Relaxed structures: Fm-3m Ag(111) on R-3 CaMgC2O6(21-34)

10 cells of Ag(111) on 1 of CaMgC2O6(21-34), with [10-1] along [01-1-1]; the film is strained by +3.8% and −4.0% in the plane and +0.2% along its normal. The learned potential PET-MAD placed the film on the substrate, for up to three pairs of terminations. DFT then relaxed up to 6 Å on each side of the interface, with the rest of the substrate held and the rest of the film rigid, and the same atoms of each slab alone.

The strained slab of Fm-3m Ag(111) alone (Ag50), relaxed in r2SCAN+rVV10:
50
Lattice="5.9474 0 0 -2.0748 12.0924 0 0 0 23.04" pbc="T T F"
Ag 1.875 2.405 6.817
Ag 4.85 2.403 6.815
Ag 0.271 4.823 6.817
Ag 3.245 4.823 6.816
Ag 1.64 7.242 6.816
Ag 4.614 7.241 6.816
Ag 0.037 9.659 6.816
Ag 3.01 9.659 6.817
Ag -1.567 12.079 6.817
Ag 1.406 12.078 6.817
Ag 2.009 0.725 9.177
Ag 4.982 0.726 9.177
Ag 0.404 3.144 9.177
Ag 3.379 3.143 9.177
Ag 1.774 5.562 9.177
Ag 4.746 5.562 9.176
Ag 0.17 7.981 9.177
Ag 3.143 7.981 9.178
Ag -1.435 10.399 9.176
Ag 1.538 10.4 9.177
Ag 0.539 1.459 11.521
Ag 3.513 1.459 11.521
Ag 1.908 3.877 11.521
Ag 4.882 3.877 11.521
Ag 0.304 6.296 11.521
Ag 3.277 6.296 11.521
Ag -1.301 8.714 11.521
Ag 1.673 8.714 11.521
Ag 0.068 11.133 11.521
Ag 3.042 11.133 11.521
Ag 2.042 2.196 13.862
Ag 5.016 2.196 13.862
Ag 0.438 4.614 13.862
Ag 3.411 4.614 13.862
Ag -1.167 7.033 13.862
Ag 1.807 7.033 13.862
Ag 0.202 9.451 13.862
Ag 3.176 9.451 13.862
Ag -1.402 11.87 13.862
Ag 1.572 11.87 13.862
Ag 2.177 0.515 16.225
Ag 5.151 0.515 16.225
Ag 0.573 2.934 16.225
Ag 3.547 2.934 16.225
Ag 1.942 5.353 16.225
Ag 4.916 5.353 16.225
Ag 0.338 7.771 16.225
Ag 3.312 7.771 16.225
Ag -1.267 10.189 16.225
Ag 1.707 10.189 16.225
